Relaxed crystal structures

KB4N4 (P-6m2), relaxed in r2SCAN+rVV10:
{"group": "P-6m2", "cell": {"a": 4.997, "c": 7.433}, "sites": [["K", "1b", 0, 0, 0.5], ["B", "1e", "2/3", "1/3", 0], ["B", "3j", 0.1669, 0.8331, 0], ["N", "1c", "1/3", "2/3", 0], ["N", "3j", 0.8334, 0.1666, 0]]}

RbB4N4 (P-6m2), relaxed in r2SCAN+rVV10:
{"group": "P-6m2", "cell": {"a": 5, "c": 7.506}, "sites": [["Rb", "1b", 0, 0, 0.5], ["B", "1e", "2/3", "1/3", 0], ["B", "3j", 0.1669, 0.8331, 0], ["N", "1c", "1/3", "2/3", 0], ["N", "3j", 0.8335, 0.1665, 0]]}

ZnB4N4 (P-3m1), relaxed in r2SCAN+rVV10:
{"group": "P-3m1", "cell": {"a": 2.5, "c": 16.958}, "sites": [["Zn", "1a", 0, 0, 0], ["B", "2d", "1/3", "2/3", 0.2109], ["N", "2d", "1/3", "2/3", 0.789], ["N", "2d", "1/3", "2/3", 0.4037], ["B", "2d", "1/3", "2/3", 0.5963]]}

GaB4N4 (P-6m2), relaxed in r2SCAN+rVV10:
{"group": "P-6m2", "cell": {"a": 4.989, "c": 13.761}, "sites": [["Ga", "1a", 0, 0, 0], ["Ga", "1c", "1/3", "2/3", 0], ["Ga", "1e", "2/3", "1/3", 0], ["B", "2i", "2/3", "1/3", 0.2621], ["B", "6n", 0.1666, 0.8334, 0.262], ["N", "2h", "1/3", "2/3", 0.2618], ["N", "6n", 0.8333, 0.1667, 0.2622], ["N", "1f", "2/3", "1/3", 0.5], ["N", "3k", 0.1667, 0.8333, 0.5], ["B", "1d", "1/3", "2/3", 0.5], ["B", "3k", 0.8333, 0.1667, 0.5]]}

CdB4N4 (P-6m2), relaxed in r2SCAN+rVV10:
{"group": "P-6m2", "cell": {"a": 5.001, "c": 13.651}, "sites": [["Cd", "1a", 0, 0, 0], ["Cd", "1c", "1/3", "2/3", 0], ["Cd", "1e", "2/3", "1/3", 0], ["B", "2i", "2/3", "1/3", 0.2603], ["B", "6n", 0.1666, 0.8334, 0.2599], ["N", "2h", "1/3", "2/3", 0.2595], ["N", "6n", 0.8333, 0.1667, 0.2604], ["N", "1f", "2/3", "1/3", 0.5], ["N", "3k", 0.1667, 0.8333, 0.5], ["B", "1d", "1/3", "2/3", 0.5], ["B", "3k", 0.8333, 0.1667, 0.5]]}

KB4N4 (R3m), relaxed in r2SCAN+rVV10:
{"group": "R3m", "cell": {"a": 4.997, "c": 22.292}, "sites": [["K", "3a", 0, 0, 0.165], ["N", "3a", 0, 0, 0.0002], ["N", "9b", 0.4999, 0.5001, -0.0014], ["B", "3a", 0, 0, 0.3326], ["B", "9b", 0.4999, 0.5001, 0.3322]]}

TlB4N4 (P2/m), relaxed in r2SCAN+rVV10:
{"group": "P2/m", "cell": {"a": 4.321, "b": 4.994, "c": 10.419, "beta": 96.99}, "sites": [["Tl", "1a", 0, 0, 0], ["Tl", "1e", 0.5, 0.5, 0], ["B", "2m", 0.2872, 0, 0.3415], ["B", "2n", 0.2864, 0.5, 0.3407], ["B", "4o", 0.7868, 0.2498, 0.3409], ["N", "2m", 0.6206, 0, 0.342], ["N", "2n", 0.6198, 0.5, 0.34], ["N", "4o", 0.1203, 0.25, 0.3413]]}

ZnB4N4 (P-6m2), relaxed in r2SCAN+rVV10:
{"group": "P-6m2", "cell": {"a": 2.502, "c": 32.591}, "sites": [["Zn", "2g", 0, 0, 0.099], ["N", "1a", 0, 0, 0], ["B", "1c", "1/3", "2/3", 0], ["N", "2g", 0, 0, 0.1995], ["B", "2h", "1/3", "2/3", 0.1994], ["B", "2g", 0, 0, 0.2998], ["N", "2h", "1/3", "2/3", 0.2998], ["N", "2g", 0, 0, 0.3999], ["B", "2h", "1/3", "2/3", 0.3999], ["B", "1b", 0, 0, 0.5], ["N", "1d", "1/3", "2/3", 0.5]]}

RbB4N4 (P-3m1), relaxed in r2SCAN+rVV10:
{"group": "P-3m1", "cell": {"a": 5.001, "c": 15.009}, "sites": [["Rb", "2d", "1/3", "2/3", 0.3653], ["N", "2d", "1/3", "2/3", 0.1115], ["N", "6i", 0.8333, 0.1667, 0.11], ["B", "2d", "1/3", "2/3", 0.8897], ["B", "6i", 0.1665, 0.8335, 0.1104]]}

RbB4N4 (P-6m2), relaxed in r2SCAN+rVV10:
{"group": "P-6m2", "cell": {"a": 5.001, "c": 22.41}, "sites": [["Rb", "2h", "1/3", "2/3", 0.3171], ["Rb", "1f", "2/3", "1/3", 0.5], ["B", "2i", "2/3", "1/3", 0.1469], ["B", "6n", 0.1665, 0.8335, 0.1469], ["N", "2h", "1/3", "2/3", 0.1477], ["N", "6n", 0.8333, 0.1667, 0.1467], ["N", "1e", "2/3", "1/3", 0], ["N", "3j", 0.1667, 0.8333, 0], ["B", "1c", "1/3", "2/3", 0], ["B", "3j", 0.8333, 0.1667, 0]]}

ZnB4N4 (P-3m1), relaxed in r2SCAN+rVV10:
{"group": "P-3m1", "cell": {"a": 2.502, "c": 32.68}, "sites": [["Zn", "2d", "1/3", "2/3", 0.1502], ["N", "2d", "1/3", "2/3", 0.0501], ["B", "2d", "1/3", "2/3", 0.9497], ["N", "2d", "1/3", "2/3", 0.2502], ["B", "2d", "1/3", "2/3", 0.7499], ["B", "2d", "1/3", "2/3", 0.3503], ["N", "2d", "1/3", "2/3", 0.6497], ["N", "2d", "1/3", "2/3", 0.4501], ["B", "2d", "1/3", "2/3", 0.5499]]}

ZnB4N4 (P-3m1), relaxed in r2SCAN+rVV10:
{"group": "P-3m1", "cell": {"a": 2.502, "c": 32.222}, "sites": [["Zn", "2d", "1/3", "2/3", 0.0402], ["N", "2d", "1/3", "2/3", 0.1453], ["B", "2d", "1/3", "2/3", 0.8548], ["B", "2d", "1/3", "2/3", 0.2467], ["N", "2d", "1/3", "2/3", 0.7533], ["N", "2d", "1/3", "2/3", 0.348], ["B", "2d", "1/3", "2/3", 0.652], ["B", "2d", "1/3", "2/3", 0.4494], ["N", "2d", "1/3", "2/3", 0.5506]]}
